Relaxed point defects in Hf3Zn3N (Fd-3m)

Each is one defect in a periodic cell, named by the atoms that it adds and removes. Nearby atoms may have rearranged, and its site needn't be the most stable one. Unless it was free, the lattice is the bulk crystal's, which may come from another functional.

One interstitial Si atom (Hf48N16SiZn48), relaxed in r2SCAN with the lattice free:
113
Lattice="0.0524 -0.0034 -12.0169 12.0169 0.0035 -0.0524 -0.0034 -11.9372 -0.0035" pbc="T T T"
Zn 12.065 -0.004 -12.051
N 9.055 -8.964 -12.031
Zn 3.01 -8.948 -12.021
Zn 6.046 -5.972 -12.038
N 3.039 -3.014 -12.024
Zn 9.025 -3.001 -12.039
N 5.937 -0.003 -11.926
Zn 2.496 -11.423 -11.497
Zn 0.531 -9.476 -11.518
Zn 8.526 -5.461 -11.536
Zn 6.546 -3.53 -11.482
Hf 10.542 -7.474 -11.354
Hf 4.481 -1.517 -11.217
Hf 11.3 -4.492 -10.566
Hf 5.224 -10.427 -10.473
Hf 9.801 -10.442 -10.519
Hf 7.532 -8.18 -10.516
Hf 1.525 -6.704 -10.53
Hf 3.768 -4.497 -10.524
Hf 1.517 -2.281 -10.531
Hf 7.515 -0.748 -10.487
Hf 4.531 -7.446 -9.761
Hf 10.538 -1.51 -9.732
Zn 0.551 -11.422 -9.555
Zn 8.508 -3.515 -9.567
Zn 2.51 -9.457 -9.545
Zn 6.557 -5.451 -9.547
Zn 12.045 -8.943 -9.098
N 12.048 -3.021 -9.06
N 9.036 -11.935 -9.046
N 6.031 -8.929 -9.032
N 3.033 -5.972 -9.025
Zn 9.037 -5.973 -9.049
Zn 6.028 -2.996 -9.003
Zn 3.033 -0.003 -9.022
Zn 11.518 -6.491 -8.551
Zn 9.564 -8.427 -8.529
Zn 3.552 -2.487 -8.503
Zn 5.505 -0.52 -8.489
Hf 7.534 -10.432 -8.345
Hf 1.535 -4.5 -8.285
Hf 10.56 -11.186 -7.588
Hf 10.548 -3.777 -7.586
Hf 0.846 -1.521 -7.579
Hf 8.27 -1.503 -7.57
Hf 4.538 -9.663 -7.51
Hf 2.292 -7.443 -7.528
Hf 6.775 -7.45 -7.53
Hf 4.537 -5.239 -7.518
Hf 1.587 -10.423 -6.838
Hf 7.532 -4.466 -6.744
Zn 11.529 -8.405 -6.619
Zn 9.545 -6.482 -6.559
Zn 5.525 -2.468 -6.524
Zn 3.562 -0.522 -6.544
Zn 12.029 -5.968 -6.057
N 9.014 -2.982 -6.073
N 0.136 -0.003 -6.125
N 3.015 -8.919 -6.024
Zn 9.053 -8.947 -6.047
N 6.032 -5.969 -6.016
Zn 3.053 -2.998 -6.021
Zn 6.01 0.001 -6.037
Zn 8.441 -11.391 -5.724
Hf 10.625 -1.554 -5.603
Zn 6.546 -9.452 -5.499
Zn 2.506 -5.449 -5.494
Zn 0.574 -3.535 -5.505
Hf 4.521 -7.449 -5.276
Hf 11.575 -10.383 -4.653
Hf 3.687 -10.43 -4.514
Hf 1.541 -8.163 -4.524
Hf 7.523 -6.705 -4.529
Hf 5.309 -4.466 -4.517
Hf 9.747 -4.451 -4.535
Hf 7.575 -2.157 -4.462
Hf 1.543 -0.754 -4.536
Hf 10.507 -7.486 -3.775
Hf 4.474 -1.498 -3.777
Zn 9.789 0 -3.814
Zn 6.326 -11.378 -3.606
Zn 8.461 -9.515 -3.584
Zn 0.514 -5.458 -3.521
Zn 2.484 -3.514 -3.54
Zn 12.019 -2.99 -3.082
N 0.028 -8.958 -2.989
Zn 5.994 -8.939 -3.001
Zn 3.004 -5.967 -3.013
N 9.013 -5.968 -3.041
N 5.986 -2.976 -3.031
N 3 -0.005 -3.012
Zn 3.522 -8.425 -2.484
Zn 5.491 -6.479 -2.502
Zn 9.556 -2.421 -2.49
Zn 11.696 -0.546 -2.469
Hf 7.514 -4.462 -2.299
Si 8.281 0 -2.306
Hf 1.525 -10.437 -2.245
Hf 10.434 -9.78 -1.603
Hf 10.501 -5.231 -1.551
Hf 4.442 -11.193 -1.49
Hf 0.699 -7.474 -1.507
Hf 8.271 -7.475 -1.542
Hf 4.471 -3.76 -1.508
Hf 2.3 -1.508 -1.51
Hf 6.494 -1.526 -1.433
Hf 1.485 -4.49 -0.751
Zn 11.47 -2.484 -0.574
Hf 7.405 -10.41 -0.523
Zn 5.437 -8.41 -0.522
Zn 3.502 -6.489 -0.533
Zn 9.578 -0.559 -0.354
N 11.988 -5.968 -0.06
